Relaxed structures from a DFT study of these cases:
- (benzene)(1,3-cyclohexadiene)ruthenium adsorbed on a full inhibitor layer of (dimethylamino)trimethylsilane (bound by SiMe3(NMe2) → SiC5H14N* + ½ H2; 1.9 per nm²) on bare Ru(0001)
- the reaction Ru(C6H6)(chd) → C12H13Ru* + H* (by C-H scission; Ru(C6H6)(chd) = (benzene)(1,3-cyclohexadiene)ruthenium) at a full inhibitor layer of (dimethylamino)trimethylsilane (bound by SiMe3(NMe2) → SiC5H14N* + ½ H2; 1.9 per nm²) on bare Ru(0001)
- the reaction Ru(C6H6)(chd) → Ru(chd)* + C6H6* (Ru(C6H6)(chd) = (benzene)(1,3-cyclohexadiene)ruthenium) at a full inhibitor layer of (dimethylamino)trimethylsilane (bound by SiMe3(NMe2) → SiC5H14N* + ½ H2; 1.9 per nm²) on bare Ru(0001)
- (benzene)(1,3-cyclohexadiene)ruthenium adsorbed on a full inhibitor layer of (dimethylamino)trimethylsilane (bound by SiMe3(NMe2) → SiC5H14N* + ½ H2; 1.9 per nm²), less one molecule per cell, on bare Ru(0001)
- the reaction Ru(C6H6)(chd) → C12H13Ru* + H* (by C-H scission; Ru(C6H6)(chd) = (benzene)(1,3-cyclohexadiene)ruthenium) at a full inhibitor layer of (dimethylamino)trimethylsilane (bound by SiMe3(NMe2) → SiC5H14N* + ½ H2; 1.9 per nm²), less one molecule per cell, on bare Ru(0001)

They can include metastable forms and reference structures, such as a clean host or a free molecule. Learned potentials proposed many of the starting structures, and made any amorphous part.

A slab (C22H42N2Ru101Si2), relaxed in r2SCAN+rVV10 with the first 50 atoms held:
169
Lattice="13.485 0 0 -6.7425 11.6784 0 0 0 27.5" pbc="T T F"
Ru 0 1.557 6
Ru 2.697 1.557 6
Ru 5.394 1.557 6
Ru 8.091 1.557 6
Ru 10.788 1.557 6
Ru -1.349 3.893 6
Ru 1.348 3.893 6
Ru 4.045 3.893 6
Ru 6.742 3.893 6
Ru 9.439 3.893 6
Ru -2.697 6.229 6
Ru 0 6.229 6
Ru 2.697 6.229 6
Ru 5.394 6.229 6
Ru 8.091 6.229 6
Ru -4.046 8.564 6
Ru -1.349 8.564 6
Ru 1.348 8.564 6
Ru 4.045 8.564 6
Ru 6.742 8.564 6
Ru -5.394 10.9 6
Ru -2.697 10.9 6
Ru 0 10.9 6
Ru 2.697 10.9 6
Ru 5.394 10.9 6
Ru 1.348 0.779 8.126
Ru 4.045 0.779 8.126
Ru 6.742 0.779 8.126
Ru 9.439 0.779 8.126
Ru 12.136 0.779 8.126
Ru 0 3.114 8.126
Ru 2.697 3.114 8.126
Ru 5.394 3.114 8.126
Ru 8.091 3.114 8.126
Ru 10.788 3.114 8.126
Ru -1.349 5.45 8.126
Ru 1.348 5.45 8.126
Ru 4.045 5.45 8.126
Ru 6.742 5.45 8.126
Ru 9.439 5.45 8.126
Ru -2.697 7.786 8.126
Ru 0 7.786 8.126
Ru 2.697 7.786 8.126
Ru 5.394 7.786 8.126
Ru 8.091 7.786 8.126
Ru -4.046 10.121 8.126
Ru -1.349 10.121 8.126
Ru 1.348 10.121 8.126
Ru 4.045 10.121 8.126
Ru 6.742 10.121 8.126
Ru 0.006 1.568 10.245
Ru 2.694 1.561 10.246
Ru 5.394 1.556 10.25
Ru 8.092 1.56 10.241
Ru -1.343 3.894 10.247
Ru 4.045 3.894 10.247
Ru 6.735 3.874 10.213
Ru 2.693 6.226 10.245
Ru 5.385 6.231 10.242
Ru -4.041 8.559 10.233
Ru -2.682 10.893 10.241
Ru 5.384 10.897 10.247
Ru 10.785 1.56 10.253
Ru 1.346 3.889 10.254
Ru 9.441 3.9 10.253
Ru -2.699 6.222 10.255
Ru -0.002 6.222 10.256
Ru 8.086 6.228 10.273
Ru -1.338 8.566 10.253
Ru 1.345 8.581 10.278
Ru 4.05 8.56 10.257
Ru 6.743 8.553 10.273
Ru -5.395 10.92 10.26
Ru 0.01 10.89 10.258
Ru 2.691 10.886 10.265
Ru 1.338 0.752 12.327
Ru 4.051 0.789 12.274
Ru 6.724 0.823 12.28
Ru 9.463 0.807 12.279
Ru 12.096 0.774 12.266
Ru 2.708 3.102 12.299
Ru 5.408 3.101 12.281
Ru 8.086 3.089 12.281
Ru 10.764 3.102 12.281
Ru 1.319 5.443 12.279
Ru 4.063 5.425 12.345
Ru 6.699 5.366 12.303
Ru -1.322 5.46 12.28
Ru -2.689 7.77 12.28
Ru 0.002 7.758 12.305
Ru 2.69 7.771 12.316
Ru 8.122 7.873 12.322
Ru -4.059 10.1 12.274
Ru -1.389 10.125 12.345
Ru 6.764 10.13 12.3
Ru 4.048 10.17 12.293
Ru -0.007 3.097 12.412
Ru 9.421 5.463 12.41
Ru 5.416 7.826 12.433
Ru 1.342 10.163 12.413
H 10.193 5.004 14.016
C 4.042 7.217 14.223
H 2.983 7.593 14.28
C 1.122 0.17 14.373
Ru 7.459 6.259 14.398
H 6.789 0.691 14.504
H 3.125 3.137 14.533
C 4.208 5.8 14.5
H 0.225 7.323 14.535
C -1.769 10.215 14.462
H 8.566 0.897 14.591
C 5.078 8.152 14.582
H 6.958 11.265 14.62
N -0.115 2.939 14.724
H 11.253 3.094 14.695
C 9.455 5.604 14.711
H -2.713 7.342 14.733
H 4.809 9.2 14.679
N 1.169 10.562 14.749
H -4.762 11.261 14.738
H 11.863 1.438 14.833
H 3.303 5.253 14.764
H -2.619 9.581 14.757
H -2.031 11.239 14.771
C 7.716 0.324 14.985
H 1.022 4.712 14.966
H -0.729 4.94 14.982
H 3.248 10.735 14.981
H 8.339 3.816 15.135
C 12.036 2.471 15.153
Si 1.128 1.751 15.333
C 0.08 4.279 15.312
C 5.378 5.416 15.275
C 2.79 2.595 15.432
C -3.368 6.734 15.36
C 6.168 7.699 15.435
H 2.596 9.135 15.383
Si -0.278 9.682 15.406
C 8.562 4.814 15.519
C 0.092 7.855 15.491
C 2.413 10.202 15.451
H 3.555 1.833 15.614
H 5.446 4.375 15.579
H 6.757 8.467 15.928
C 6.112 6.387 16.001
H -0.733 7.358 16.01
H 7.627 0.547 16.058
H 1 7.677 16.077
H 11.929 2.535 16.245
H 2.813 3.304 16.267
H 0.073 4.239 16.412
H 2.367 10.489 16.51
C -3.53 7.043 16.658
H 6.582 6.143 16.942
C 8.716 4.874 17.024
C 0.684 1.38 17.129
H -3.036 7.923 17.06
H -0.206 0.754 17.219
C -0.453 10.195 17.216
H 9.525 4.177 17.286
H -0.765 11.234 17.336
H 7.823 4.486 17.525
H 1.517 0.822 17.567
C 9.079 6.258 17.578
H 0.537 2.274 17.741
H -1.234 9.575 17.667
H 8.176 6.848 17.789
H 0.455 10.039 17.806
H 9.569 6.147 18.55

A slab (C22H42N2Ru101Si2), relaxed in r2SCAN+rVV10 with the first 50 atoms held:
169
Lattice="13.485 0 0 -6.7425 11.6784 0 0 0 27.5" pbc="T T F"
Ru 0 1.557 6
Ru 2.697 1.557 6
Ru 5.394 1.557 6
Ru 8.091 1.557 6
Ru 10.788 1.557 6
Ru -1.349 3.893 6
Ru 1.348 3.893 6
Ru 4.045 3.893 6
Ru 6.742 3.893 6
Ru 9.439 3.893 6
Ru -2.697 6.229 6
Ru 0 6.229 6
Ru 2.697 6.229 6
Ru 5.394 6.229 6
Ru 8.091 6.229 6
Ru -4.046 8.564 6
Ru -1.349 8.564 6
Ru 1.348 8.564 6
Ru 4.045 8.564 6
Ru 6.742 8.564 6
Ru -5.394 10.9 6
Ru -2.697 10.9 6
Ru 0 10.9 6
Ru 2.697 10.9 6
Ru 5.394 10.9 6
Ru 1.348 0.779 8.126
Ru 4.045 0.779 8.126
Ru 6.742 0.779 8.126
Ru 9.439 0.779 8.126
Ru 12.136 0.779 8.126
Ru 0 3.114 8.126
Ru 2.697 3.114 8.126
Ru 5.394 3.114 8.126
Ru 8.091 3.114 8.126
Ru 10.788 3.114 8.126
Ru -1.349 5.45 8.126
Ru 1.348 5.45 8.126
Ru 4.045 5.45 8.126
Ru 6.742 5.45 8.126
Ru 9.439 5.45 8.126
Ru -2.697 7.786 8.126
Ru 0 7.786 8.126
Ru 2.697 7.786 8.126
Ru 5.394 7.786 8.126
Ru 8.091 7.786 8.126
Ru -4.046 10.121 8.126
Ru -1.349 10.121 8.126
Ru 1.348 10.121 8.126
Ru 4.045 10.121 8.126
Ru 6.742 10.121 8.126
Ru 0 1.572 10.247
Ru 2.691 1.57 10.242
Ru -1.345 3.89 10.249
Ru 4.044 3.888 10.239
Ru 6.735 3.878 10.215
Ru -2.694 6.222 10.243
Ru 5.392 6.219 10.246
Ru -4.031 8.565 10.225
Ru -5.382 10.911 10.249
Ru -2.699 10.889 10.195
Ru 5.381 10.892 10.235
Ru 5.392 1.551 10.251
Ru 8.09 1.553 10.256
Ru 10.778 1.57 10.25
Ru 1.344 3.89 10.257
Ru 9.442 3.902 10.255
Ru -0.001 6.234 10.255
Ru 2.703 6.219 10.254
Ru 8.08 6.229 10.275
Ru 6.756 8.543 10.268
Ru -1.34 8.585 10.266
Ru 1.335 8.579 10.261
Ru 4.063 8.566 10.252
Ru -0.005 10.886 10.271
Ru 2.693 10.888 10.258
Ru 1.272 0.794 12.331
Ru 4.014 0.799 12.302
Ru 6.743 0.836 12.296
Ru 9.441 0.807 12.289
Ru 12.123 0.762 12.289
Ru 2.704 3.11 12.286
Ru 5.401 3.095 12.284
Ru 8.085 3.076 12.286
Ru 10.767 3.099 12.283
Ru 6.695 5.343 12.334
Ru 4.045 5.408 12.346
Ru -1.322 5.493 12.277
Ru 1.303 5.454 12.278
Ru -2.671 7.775 12.285
Ru -0.001 7.774 12.31
Ru 2.696 7.784 12.289
Ru 8.147 7.904 12.333
Ru -4.076 10.078 12.345
Ru 4.046 10.14 12.271
Ru 6.776 10.133 12.296
Ru 0.011 3.139 12.419
Ru 9.469 5.456 12.382
Ru 5.418 7.816 12.43
Ru 1.397 10.129 12.441
Ru -1.326 10.131 12.512
C -2.825 10.866 13.73
C 0.019 0.204 14.024
H 3.967 0.372 14.012
H 10.213 4.987 13.971
H 12.359 0.404 14.136
C 4.003 7.259 14.18
H 3.002 7.768 14.2
Ru 7.532 6.198 14.326
H 6.857 10.841 14.422
H 8.658 0.759 14.562
H 2.979 5.383 14.583
C 3.942 5.875 14.597
C 5.118 8.087 14.574
C 9.478 5.544 14.705
H 4.934 9.15 14.726
N 1.473 10.361 14.723
H -3.084 10.531 14.741
Si -0.361 10.524 14.653
N 0.014 3.07 14.79
H 11.388 2.802 14.886
H -1.524 4.483 14.946
H 0.706 5.058 14.918
H -2.666 7.263 14.879
H 3.306 11.38 14.906
H 6.383 1.392 14.999
H 8.377 3.715 14.98
H 1.974 3.812 15.001
C 2.243 11.546 15.116
H 2.978 1.797 15.189
C -1.321 3.465 15.285
C 0.965 4.068 15.317
H 1.456 8.332 15.33
Si 0.505 1.411 15.352
C 8.583 4.688 15.432
C 4.951 5.341 15.392
C -3.343 6.62 15.441
C 6.171 7.495 15.389
C 6.112 0.495 15.567
H 3.002 9.184 15.567
C 1.917 9.278 15.609
H 4.861 4.317 15.742
H -0.731 8.231 15.669
H 5.062 0.6 15.847
C 2.277 1.399 15.924
C 6.022 6.143 15.862
C -0.982 9.261 15.929
H 6.788 8.184 15.962
H -2.071 9.319 15.973
H 2.56 0.361 16.125
H 8.873 0.08 16.19
H -1.362 3.457 16.382
H 0.93 4.116 16.417
H 6.698 0.485 16.492
H 1.649 9.505 16.649
H 11.907 0.922 16.677
C -3.553 6.839 16.75
H 6.508 5.827 16.774
C -0.507 0.991 16.882
H 2.382 1.956 16.859
C 8.673 4.662 16.941
H -0.601 9.472 16.933
H 13.307 0.013 17.247
H 9.481 3.96 17.195
H -3.052 7.672 17.233
H 7.766 4.237 17.382
C 8.996 6.018 17.576
H -0.362 1.705 17.696
H 8.077 6.599 17.744
H 9.416 5.867 18.576

A slab (C10H28N2Ru100Si2), relaxed in r2SCAN+rVV10 with the first 50 atoms held:
142
Lattice="13.485 0 0 -6.7425 11.6784 0 0 0 25" pbc="T T F"
Ru 0 1.557 6
Ru 2.697 1.557 6
Ru 5.394 1.557 6
Ru 8.091 1.557 6
Ru 10.788 1.557 6
Ru -1.349 3.893 6
Ru 1.348 3.893 6
Ru 4.045 3.893 6
Ru 6.742 3.893 6
Ru 9.439 3.893 6
Ru -2.697 6.229 6
Ru 0 6.229 6
Ru 2.697 6.229 6
Ru 5.394 6.229 6
Ru 8.091 6.229 6
Ru -4.046 8.564 6
Ru -1.349 8.564 6
Ru 1.348 8.564 6
Ru 4.045 8.564 6
Ru 6.742 8.564 6
Ru -5.394 10.9 6
Ru -2.697 10.9 6
Ru 0 10.9 6
Ru 2.697 10.9 6
Ru 5.394 10.9 6
Ru 1.348 0.779 8.126
Ru 4.045 0.779 8.126
Ru 6.742 0.779 8.126
Ru 9.439 0.779 8.126
Ru 12.136 0.779 8.126
Ru 0 3.114 8.126
Ru 2.697 3.114 8.126
Ru 5.394 3.114 8.126
Ru 8.091 3.114 8.126
Ru 10.788 3.114 8.126
Ru -1.349 5.45 8.126
Ru 1.348 5.45 8.126
Ru 4.045 5.45 8.126
Ru 6.742 5.45 8.126
Ru 9.439 5.45 8.126
Ru -2.697 7.786 8.126
Ru 0 7.786 8.126
Ru 2.697 7.786 8.126
Ru 5.394 7.786 8.126
Ru 8.091 7.786 8.126
Ru -4.046 10.121 8.126
Ru -1.349 10.121 8.126
Ru 1.348 10.121 8.126
Ru 4.045 10.121 8.126
Ru 6.742 10.121 8.126
Ru 0.003 1.571 10.25
Ru 2.7 1.565 10.237
Ru 4.048 3.895 10.249
Ru -2.699 6.22 10.247
Ru 0.001 6.227 10.25
Ru -4.041 8.569 10.24
Ru 1.343 8.566 10.244
Ru 4.05 8.565 10.249
Ru -2.706 10.886 10.201
Ru 5.387 10.893 10.245
Ru 5.4 1.553 10.255
Ru 8.089 1.554 10.258
Ru 10.775 1.563 10.254
Ru -1.342 3.889 10.256
Ru 1.346 3.89 10.266
Ru 6.742 3.894 10.254
Ru 9.438 3.896 10.255
Ru 2.701 6.225 10.261
Ru 5.395 6.228 10.253
Ru 8.09 6.226 10.251
Ru -1.344 8.581 10.258
Ru 6.744 8.558 10.257
Ru -5.38 10.907 10.252
Ru -0.009 10.889 10.266
Ru 2.692 10.894 10.251
Ru 12.136 0.75 12.293
Ru 1.275 0.786 12.33
Ru 4.031 0.786 12.307
Ru 6.767 0.828 12.31
Ru 9.433 0.801 12.293
Ru 2.724 3.125 12.294
Ru 5.397 3.116 12.299
Ru 8.087 3.114 12.308
Ru 10.75 3.124 12.295
Ru 4.053 5.438 12.307
Ru 6.748 5.443 12.305
Ru -1.358 5.491 12.286
Ru 1.358 5.46 12.292
Ru 9.436 5.463 12.3
Ru -2.696 7.738 12.299
Ru -0.02 7.759 12.298
Ru 2.723 7.76 12.291
Ru 5.402 7.774 12.306
Ru 8.109 7.793 12.301
Ru 4.067 10.102 12.278
Ru 6.773 10.102 12.309
Ru 0.001 3.154 12.407
Ru -4.071 10.087 12.359
Ru 1.41 10.097 12.4
Ru -1.312 10.106 12.489
C -2.786 10.839 13.741
H 4.054 0.334 14.029
C 0.069 0.304 14.068
H 12.413 0.488 14.172
H 6.918 10.964 14.501
N 1.574 9.957 14.596
Si -0.255 10.226 14.631
N -0.093 3.176 14.718
H -1.889 4.294 14.748
H 1.387 7.85 14.741
H 3.059 8.455 14.724
H 8.912 0.302 14.826
H 11.359 2.535 14.784
H -3.019 10.492 14.755
H 0.232 5.251 14.914
H 3.484 10.787 14.903
H 6.643 1.068 15.018
H 3.002 2.237 14.951
H 1.712 4.277 14.963
C 2.038 8.653 15.089
C -1.498 3.354 15.154
C 2.441 10.984 15.187
Si 0.587 1.596 15.316
C 0.67 4.315 15.281
H -0.771 7.896 15.452
C 6.335 0.179 15.582
C 2.389 1.788 15.736
C -0.889 8.911 15.836
H 5.294 0.339 15.872
H 2.797 0.793 15.939
H -1.96 9.057 16.001
H -1.573 3.392 16.248
H 2.062 8.639 16.187
H 2.37 10.969 16.283
H 0.62 4.315 16.379
H 6.929 0.142 16.5
H 2.495 2.378 16.651
H 12.168 0.959 16.832
H -0.388 8.984 16.807
C -0.253 1.175 16.943
H 0.223 0.278 17.35
H -0.142 1.965 17.691

A slab (C10H28N2Ru100Si2), relaxed in r2SCAN+rVV10 with the first 50 atoms held:
142
Lattice="13.485 0 0 -6.7425 11.6784 0 0 0 25" pbc="T T F"
Ru 0 1.557 6
Ru 2.697 1.557 6
Ru 5.394 1.557 6
Ru 8.091 1.557 6
Ru 10.788 1.557 6
Ru -1.349 3.893 6
Ru 1.348 3.893 6
Ru 4.045 3.893 6
Ru 6.742 3.893 6
Ru 9.439 3.893 6
Ru -2.697 6.229 6
Ru 0 6.229 6
Ru 2.697 6.229 6
Ru 5.394 6.229 6
Ru 8.091 6.229 6
Ru -4.046 8.564 6
Ru -1.349 8.564 6
Ru 1.348 8.564 6
Ru 4.045 8.564 6
Ru 6.742 8.564 6
Ru -5.394 10.9 6
Ru -2.697 10.9 6
Ru 0 10.9 6
Ru 2.697 10.9 6
Ru 5.394 10.9 6
Ru 1.348 0.779 8.126
Ru 4.045 0.779 8.126
Ru 6.742 0.779 8.126
Ru 9.439 0.779 8.126
Ru 12.136 0.779 8.126
Ru 0 3.114 8.126
Ru 2.697 3.114 8.126
Ru 5.394 3.114 8.126
Ru 8.091 3.114 8.126
Ru 10.788 3.114 8.126
Ru -1.349 5.45 8.126
Ru 1.348 5.45 8.126
Ru 4.045 5.45 8.126
Ru 6.742 5.45 8.126
Ru 9.439 5.45 8.126
Ru -2.697 7.786 8.126
Ru 0 7.786 8.126
Ru 2.697 7.786 8.126
Ru 5.394 7.786 8.126
Ru 8.091 7.786 8.126
Ru -4.046 10.121 8.126
Ru -1.349 10.121 8.126
Ru 1.348 10.121 8.126
Ru 4.045 10.121 8.126
Ru 6.742 10.121 8.126
Ru 5.4 1.566 10.246
Ru 1.35 3.887 10.243
Ru 6.743 3.897 10.248
Ru 9.437 3.893 10.249
Ru 8.086 6.222 10.249
Ru -4.047 8.569 10.239
Ru -1.348 8.562 10.231
Ru 4.039 8.564 10.24
Ru -5.379 10.899 10.209
Ru -2.692 10.891 10.24
Ru 0.013 1.549 10.268
Ru 2.68 1.552 10.277
Ru 8.086 1.562 10.251
Ru 10.786 1.562 10.264
Ru -1.344 3.894 10.257
Ru 4.047 3.898 10.251
Ru -2.699 6.229 10.251
Ru -0.003 6.225 10.254
Ru 2.696 6.235 10.26
Ru 5.39 6.223 10.255
Ru 1.346 8.573 10.265
Ru 6.736 8.562 10.256
Ru 0.005 10.888 10.256
Ru 2.692 10.892 10.258
Ru 5.394 10.904 10.263
Ru 4.06 0.804 12.291
Ru 6.732 0.824 12.273
Ru 9.46 0.801 12.294
Ru 12.08 0.79 12.313
Ru 2.737 3.114 12.298
Ru 5.39 3.114 12.305
Ru 8.091 3.125 12.302
Ru 10.758 3.125 12.296
Ru -1.387 5.477 12.281
Ru 1.362 5.47 12.293
Ru 4.056 5.456 12.3
Ru 6.738 5.451 12.305
Ru 9.445 5.468 12.302
Ru 8.087 7.735 12.293
Ru -2.726 7.787 12.289
Ru -0.014 7.776 12.306
Ru 2.72 7.771 12.294
Ru 5.385 7.771 12.299
Ru -1.382 10.149 12.343
Ru 4.066 10.118 12.288
Ru 6.718 10.091 12.325
Ru -0.006 3.163 12.39
Ru -4.024 10.08 12.354
Ru 1.361 10.143 12.398
Ru 1.338 0.801 12.503
C -5.326 10.812 13.743
H 7.109 10.275 14.055
C -1.578 10.617 14.426
H 0.18 7.444 14.479
H 9.344 0.383 14.599
Si 0.675 1.619 14.639
N 0.1 3.372 14.583
H 0.869 5.348 14.561
H 5.13 0.015 14.663
H 2.105 4.066 14.709
N 1.414 10.3 14.679
H 7.6 0.674 14.821
H -2.512 10.18 14.809
H -4.893 10.776 14.75
H 11.819 0.64 14.895
H 11.514 3.041 14.892
H -1.47 4.738 14.926
H 2.392 8.427 14.908
H 3.471 9.831 14.85
C 1.097 4.359 15.007
C 8.428 0.013 15.093
C -1.179 3.719 15.216
C 2.506 9.466 15.225
Si -0.208 9.802 15.345
H -1.333 7.609 15.371
C -0.29 7.938 15.351
C 12.726 0.735 15.507
H 2.969 2.118 15.573
H 6.288 11.4 15.777
C 2.058 1.636 15.933
H 1.079 4.491 16.098
H 8.596 0.076 16.176
H 2.323 0.611 16.203
H 0.224 7.528 16.226
H -1.092 3.678 16.311
H 2.527 9.515 16.324
H 12.451 1.258 16.429
H 1.732 2.14 16.849
C -0.247 10.329 17.151
H -0.33 11.412 17.267
H -1.138 9.888 17.608
H 0.614 9.986 17.729

A slab (C22H42N2Ru101Si2), relaxed in r2SCAN+rVV10 with the first 50 atoms held:
169
Lattice="13.485 0 0 -6.7425 11.6784 0 0 0 27.5" pbc="T T F"
Ru 0 1.557 6
Ru 2.697 1.557 6
Ru 5.394 1.557 6
Ru 8.091 1.557 6
Ru 10.788 1.557 6
Ru -1.349 3.893 6
Ru 1.348 3.893 6
Ru 4.045 3.893 6
Ru 6.742 3.893 6
Ru 9.439 3.893 6
Ru -2.697 6.229 6
Ru 0 6.229 6
Ru 2.697 6.229 6
Ru 5.394 6.229 6
Ru 8.091 6.229 6
Ru -4.046 8.564 6
Ru -1.349 8.564 6
Ru 1.348 8.564 6
Ru 4.045 8.564 6
Ru 6.742 8.564 6
Ru -5.394 10.9 6
Ru -2.697 10.9 6
Ru 0 10.9 6
Ru 2.697 10.9 6
Ru 5.394 10.9 6
Ru 1.348 0.779 8.126
Ru 4.045 0.779 8.126
Ru 6.742 0.779 8.126
Ru 9.439 0.779 8.126
Ru 12.136 0.779 8.126
Ru 0 3.114 8.126
Ru 2.697 3.114 8.126
Ru 5.394 3.114 8.126
Ru 8.091 3.114 8.126
Ru 10.788 3.114 8.126
Ru -1.349 5.45 8.126
Ru 1.348 5.45 8.126
Ru 4.045 5.45 8.126
Ru 6.742 5.45 8.126
Ru 9.439 5.45 8.126
Ru -2.697 7.786 8.126
Ru 0 7.786 8.126
Ru 2.697 7.786 8.126
Ru 5.394 7.786 8.126
Ru 8.091 7.786 8.126
Ru -4.046 10.121 8.126
Ru -1.349 10.121 8.126
Ru 1.348 10.121 8.126
Ru 4.045 10.121 8.126
Ru 6.742 10.121 8.126
Ru 0.004 1.568 10.243
Ru 2.696 1.561 10.244
Ru 5.394 1.557 10.248
Ru 8.093 1.56 10.242
Ru 10.785 1.553 10.241
Ru 4.046 3.897 10.246
Ru 6.738 3.871 10.211
Ru 0.005 6.226 10.242
Ru 2.694 6.226 10.242
Ru 5.377 6.235 10.239
Ru -4.043 8.556 10.234
Ru -2.681 10.894 10.239
Ru 5.383 10.897 10.246
Ru -1.341 3.894 10.255
Ru 1.347 3.89 10.254
Ru 9.445 3.908 10.253
Ru -2.704 6.217 10.258
Ru 8.089 6.231 10.256
Ru -1.336 8.567 10.254
Ru 1.344 8.582 10.278
Ru 4.047 8.562 10.254
Ru 6.742 8.553 10.272
Ru -5.396 10.92 10.258
Ru 0.01 10.891 10.258
Ru 2.69 10.886 10.266
Ru 1.342 0.751 12.322
Ru 4.055 0.791 12.272
Ru 6.727 0.826 12.283
Ru 9.464 0.809 12.275
Ru 12.095 0.78 12.266
Ru 2.707 3.103 12.296
Ru 5.407 3.108 12.278
Ru 8.084 3.1 12.281
Ru 10.768 3.085 12.295
Ru 1.317 5.44 12.278
Ru 6.685 5.376 12.275
Ru -1.302 5.462 12.296
Ru -2.698 7.768 12.284
Ru 0.002 7.76 12.302
Ru 2.689 7.77 12.316
Ru 8.124 7.887 12.316
Ru -4.06 10.105 12.273
Ru -1.392 10.121 12.341
Ru 6.765 10.13 12.3
Ru 4.046 10.172 12.293
Ru 0.009 3.084 12.417
Ru 4.063 5.426 12.351
Ru 5.411 7.824 12.438
Ru 1.339 10.166 12.412
Ru 9.409 5.474 12.523
H -2.64 4.655 13.295
C 4.028 7.233 14.219
H 2.961 7.594 14.274
C 1.165 0.129 14.357
Ru 7.365 6.341 14.381
H 6.726 0.663 14.487
H 3.137 3.154 14.538
C 4.217 5.819 14.505
H 0.239 7.301 14.488
C -1.789 10.164 14.456
H 8.501 0.907 14.593
C 9.281 5.599 14.58
C 5.047 8.186 14.581
H 4.765 9.234 14.649
H 7.001 11.226 14.611
N -0.076 2.893 14.741
H -2.711 7.188 14.741
H -2.619 9.499 14.74
N 1.144 10.56 14.748
H -4.717 11.217 14.713
H 11.291 3.051 14.78
H 3.323 5.273 14.807
H -2.082 11.174 14.78
H 11.905 1.392 14.854
H 8.11 3.804 14.866
C 7.658 0.318 14.977
H 1.061 4.667 14.977
H -0.692 4.889 15.033
H 3.218 10.773 14.991
C 12.084 2.417 15.196
Si 1.178 1.707 15.327
C 0.127 4.23 15.338
C 8.452 4.728 15.343
C 5.411 5.467 15.28
C -3.371 6.543 15.323
C 2.836 2.562 15.418
C 0.104 7.826 15.45
H 2.594 9.163 15.401
Si -0.289 9.649 15.393
H 3.618 1.806 15.543
C 6.121 7.766 15.47
C 2.39 10.228 15.46
H 5.499 4.427 15.581
H 6.703 8.547 15.949
H 7.551 0.544 16.049
C 6.092 6.457 16.041
H -0.71 7.308 15.965
H 1.018 7.648 16.026
H 12.014 2.449 16.291
H 2.87 3.232 16.284
H 0.143 4.179 16.437
H 2.333 10.522 16.517
C -3.383 6.652 16.664
C 8.652 4.598 16.836
H 9.387 3.792 16.985
H 6.588 6.221 16.972
C 0.762 1.308 17.123
H -2.753 7.393 17.148
H -0.124 0.677 17.22
C -0.48 10.132 17.209
H 7.734 4.25 17.324
H -0.756 11.18 17.344
H 1.606 0.748 17.54
C 9.173 5.863 17.525
H -1.296 9.535 17.627
H 0.621 2.193 17.75
H 8.339 6.519 17.814
H 0.408 9.93 17.814
H 9.66 5.601 18.47
